Relaxed structures: Pm-3m TlCl(100) on P63mc BeO(10-10)

6 cells of TlCl(100) on 7 of BeO(10-10), with [011] along [1-21-3]; the film is strained by −0.2% and −4.8% in the plane and +2.5% along its normal. The learned potential PET-MAD placed the film on the substrate, for up to three pairs of terminations. DFT then relaxed up to 6 Å on each side of the interface, with the rest of the substrate held and the rest of the film rigid, and the same atoms of each slab alone.

The interface (98 Be, 30 Cl, 98 O and 30 Tl atoms), relaxed in r2SCAN+rVV10:
256
Lattice="2.6887 4.3662 0 -13.4435 8.7324 0 0 0 50.4" pbc="T T F"
O -2.69 2.743 7.135
O -0.001 2.743 7.135
O -10.756 7.109 7.135
O -8.067 7.109 7.135
O -5.379 7.109 7.135
O -2.69 7.109 7.135
O -10.756 11.476 7.135
Be -5.379 4.226 7.357
Be -2.69 4.226 7.357
Be -0.002 4.226 7.357
Be -10.756 8.592 7.357
Be -8.068 8.592 7.357
Be -5.379 8.592 7.357
Be -10.756 12.959 7.357
Be -1.345 2.197 7.769
Be 1.344 2.197 7.769
O -6.724 4.905 7.835
O -4.035 4.905 7.835
O -1.346 4.905 7.835
O 1.342 4.905 7.835
Be -9.411 6.563 7.769
Be -6.723 6.563 7.769
Be -4.034 6.563 7.769
Be -1.345 6.563 7.769
O -12.101 9.271 7.835
O -9.412 9.271 7.835
O -6.724 9.271 7.835
Be -9.411 10.929 7.769
O -4.034 2.722 9.427
O -1.345 2.722 9.427
O 1.343 2.722 9.427
O -9.412 7.088 9.427
O -6.723 7.088 9.427
O -4.034 7.088 9.427
O -9.412 11.454 9.427
Be -4.033 4.351 9.458
Be -1.344 4.351 9.458
Be 1.344 4.351 9.458
Be -12.099 8.717 9.458
Be -9.41 8.717 9.458
Be -6.722 8.717 9.458
Be -4.033 8.717 9.458
O 0 0.537 10.186
Be -2.689 2.193 10.179
Be -0.001 2.193 10.179
O -5.377 4.903 10.186
O -2.689 4.903 10.186
O 0 4.903 10.186
Be -8.066 6.559 10.179
Be -5.378 6.559 10.179
Be -2.689 6.559 10.179
O -10.755 9.27 10.186
O -8.066 9.27 10.186
O -5.377 9.27 10.186
Be -10.755 10.925 10.179
Be -8.066 10.925 10.179
Be 0 0 11.74
O -2.689 2.716 11.74
O 0 2.716 11.74
Be -5.377 4.366 11.74
Be -2.689 4.366 11.74
Be 0 4.366 11.74
O -10.755 7.082 11.74
O -8.066 7.082 11.74
O -5.377 7.082 11.74
O -2.689 7.082 11.74
Be -10.755 8.732 11.74
Be -8.066 8.732 11.74
Be -5.377 8.732 11.74
O -10.755 11.448 11.74
Be -1.344 2.183 12.516
Be 1.344 2.183 12.516
O -6.722 4.899 12.516
O -4.033 4.899 12.516
O -1.344 4.899 12.516
O 1.344 4.899 12.516
Be -9.41 6.549 12.516
Be -6.722 6.549 12.516
Be -4.033 6.549 12.516
Be -1.344 6.549 12.516
O -12.099 9.265 12.516
O -9.41 9.265 12.516
O -6.722 9.265 12.516
Be -9.41 10.915 12.516
O -4.033 2.716 14.069
O -1.344 2.716 14.069
O 1.344 2.716 14.069
Be -6.722 4.366 14.069
Be -4.033 4.366 14.069
Be -1.344 4.366 14.069
Be 1.344 4.366 14.069
O -9.41 7.082 14.069
O -6.722 7.082 14.069
O -4.033 7.082 14.069
Be -12.099 8.732 14.069
Be -9.41 8.732 14.069
Be -6.722 8.732 14.069
O -9.41 11.448 14.069
O 0 0.533 14.845
Be -2.689 2.183 14.845
Be 0 2.183 14.845
O -5.377 4.899 14.845
O -2.689 4.899 14.845
O 0 4.899 14.845
Be -8.066 6.549 14.845
Be -5.377 6.549 14.845
Be -2.689 6.549 14.845
O -10.755 9.265 14.845
O -8.066 9.265 14.845
O -5.377 9.265 14.845
Be -10.755 10.915 14.845
Be -8.066 10.915 14.845
Be 0 0 16.397
O -2.689 2.716 16.397
O 0 2.716 16.397
Be -5.377 4.366 16.397
Be -2.689 4.366 16.397
Be 0 4.366 16.397
O -10.755 7.082 16.397
O -8.066 7.082 16.397
O -5.377 7.082 16.397
O -2.689 7.082 16.397
Be -10.755 8.732 16.397
Be -8.066 8.732 16.397
Be -5.377 8.732 16.397
O -10.755 11.448 16.397
Be -1.344 2.183 17.173
Be 1.344 2.183 17.173
O -6.722 4.899 17.173
O -4.033 4.899 17.173
O -1.344 4.899 17.173
O 1.344 4.899 17.173
Be -9.41 6.549 17.173
Be -6.722 6.549 17.173
Be -4.033 6.549 17.173
Be -1.344 6.549 17.173
O -12.099 9.265 17.173
O -9.41 9.265 17.173
O -6.722 9.265 17.173
Be -9.41 10.915 17.173
O -4.033 2.719 18.733
O -1.346 2.717 18.732
O 1.343 2.717 18.732
Be -6.724 4.38 18.74
Be -4.032 4.378 18.739
Be -1.346 4.377 18.74
Be 1.344 4.376 18.739
O -9.41 7.085 18.732
O -6.723 7.085 18.734
O -4.034 7.086 18.734
Be -12.098 8.742 18.738
Be -9.41 8.744 18.74
Be -6.723 8.746 18.742
O -9.41 11.45 18.732
O 0.001 0.536 19.488
Be -2.689 2.167 19.466
Be -0.001 2.166 19.464
O -5.377 4.908 19.49
O -2.691 4.906 19.492
O -0.003 4.904 19.487
Be -8.071 6.537 19.471
Be -5.38 6.54 19.465
Be -2.687 6.535 19.463
O -10.756 9.272 19.491
O -8.068 9.271 19.492
O -5.377 9.272 19.493
Be -10.755 10.901 19.464
Be -8.064 10.902 19.469
Be 0.002 0.008 21.146
O -2.69 2.717 21.098
O -0.002 2.714 21.085
Be -5.378 4.385 21.133
O -10.758 7.086 21.086
O -8.07 7.086 21.097
O -5.378 7.089 21.097
O -2.686 7.089 21.094
O -10.757 11.449 21.091
Be -2.684 4.376 21.162
Be -0.007 4.372 21.151
Be -10.757 8.746 21.151
Be -8.065 8.747 21.158
Be -5.383 8.751 21.162
Be -1.345 2.044 21.586
Be -9.416 6.418 21.621
Be -6.726 6.421 21.585
Be -4.031 6.42 21.573
Be -1.343 6.408 21.589
Be -12.101 10.777 21.581
Be -9.411 10.784 21.584
O -6.718 4.932 21.783
O -4.035 4.934 21.779
O -1.345 4.925 21.787
O 1.341 4.915 21.765
O -12.102 9.291 21.788
O -9.413 9.298 21.787
O -6.725 9.292 21.788
Tl -9.704 7.587 24.434
Tl -5.288 4.473 24.545
Tl -0.703 1.637 24.565
Cl -7.538 6.048 25.88
Cl -11.922 8.896 25.893
Cl -2.975 3.049 25.962
Cl -8.414 9.651 25.965
Cl 0.662 3.867 26.07
Cl -3.952 6.663 26.087
Tl -6.168 8.199 27.645
Tl -1.669 5.264 27.703
Tl -10.604 11.089 27.727
Tl -0.779 1.66 28.242
Tl -5.272 4.536 28.232
Tl -9.715 7.44 28.2
Cl -3.019 3.089 29.941
Cl -7.504 6.006 29.922
Cl -11.971 8.912 29.925
Cl 0.583 3.834 29.98
Cl -3.927 6.718 29.979
Cl -8.397 9.638 29.957
Tl -0.783 1.638 31.902
Tl -5.264 4.549 31.902
Tl -1.679 5.276 31.902
Tl -9.746 7.46 31.902
Tl -6.161 8.187 31.902
Tl -10.642 11.098 31.902
Cl -3.024 3.093 33.846
Cl 0.561 3.821 33.846
Cl -7.505 6.004 33.846
Cl -3.92 6.732 33.846
Cl -11.986 8.915 33.846
Cl -8.401 9.643 33.846
Tl -0.783 1.638 35.791
Tl -5.264 4.549 35.791
Tl -1.679 5.276 35.791
Tl -9.746 7.46 35.791
Tl -6.161 8.187 35.791
Tl -10.642 11.098 35.791
Cl -3.024 3.093 37.736
Cl 0.561 3.821 37.736
Cl -7.505 6.004 37.736
Cl -3.92 6.732 37.736
Cl -11.986 8.915 37.736
Cl -8.401 9.643 37.736
Tl -1.683 5.277 39.459
Tl -6.164 8.188 39.459
Tl -10.645 11.099 39.459
Tl -0.786 1.64 39.989
Tl -5.268 4.551 39.989
Tl -9.749 7.462 39.989
Cl -3.037 3.091 41.679
Cl -7.519 6.002 41.679
Cl -12 8.912 41.679
Cl 0.568 3.825 41.774
Cl -3.913 6.736 41.774
Cl -8.395 9.646 41.774
Tl -1.681 5.269 43.273
Tl -6.162 8.18 43.273
Tl -10.643 11.091 43.273

The strained slab of Pm-3m TlCl(100) alone (30 Cl and 30 Tl atoms), relaxed in r2SCAN+rVV10:
60
Lattice="2.6887 4.3662 0 -13.4435 8.7324 0 0 0 32" pbc="T T F"
Tl -0.801 1.64 6.614
Tl -5.283 4.55 6.615
Tl -9.764 7.462 6.615
Cl -3.042 3.097 8.067
Cl -7.524 6.008 8.067
Cl -12.004 8.919 8.067
Cl 0.542 3.824 8.177
Cl -3.939 6.735 8.178
Cl -8.421 9.646 8.178
Tl -1.699 5.281 9.846
Tl -6.18 8.191 9.846
Tl -10.661 11.102 9.847
Tl -0.802 1.643 10.386
Tl -5.284 4.553 10.386
Tl -9.764 7.464 10.386
Cl -3.042 3.098 12.094
Cl 0.543 3.825 12.134
Cl -7.523 6.008 12.094
Cl -3.938 6.736 12.134
Cl -12.004 8.919 12.094
Cl -8.419 9.647 12.134
Tl -0.8 1.643 14.068
Tl -5.282 4.553 14.068
Tl -1.697 5.281 14.068
Tl -9.763 7.464 14.068
Tl -6.178 8.192 14.068
Tl -10.659 11.103 14.068
Cl -3.041 3.098 16.013
Cl 0.544 3.826 16.013
Cl -7.522 6.009 16.013
Cl -3.937 6.737 16.013
Cl -12.003 8.92 16.013
Cl -8.418 9.647 16.013
Tl -0.8 1.643 17.957
Tl -5.282 4.553 17.957
Tl -1.697 5.281 17.957
Tl -9.763 7.464 17.957
Tl -6.178 8.192 17.957
Tl -10.659 11.103 17.957
Cl -3.041 3.098 19.902
Cl 0.544 3.826 19.902
Cl -7.522 6.009 19.902
Cl -3.937 6.737 19.902
Cl -12.003 8.92 19.902
Cl -8.418 9.647 19.902
Tl -1.7 5.282 21.626
Tl -6.181 8.193 21.626
Tl -10.662 11.104 21.626
Tl -0.803 1.645 22.156
Tl -5.285 4.556 22.156
Tl -9.766 7.467 22.156
Cl -3.054 3.096 23.846
Cl -7.536 6.006 23.846
Cl -12.017 8.917 23.846
Cl 0.551 3.829 23.94
Cl -3.93 6.74 23.94
Cl -8.412 9.651 23.94
Tl -1.698 5.274 25.439
Tl -6.179 8.185 25.439
Tl -10.66 11.095 25.439
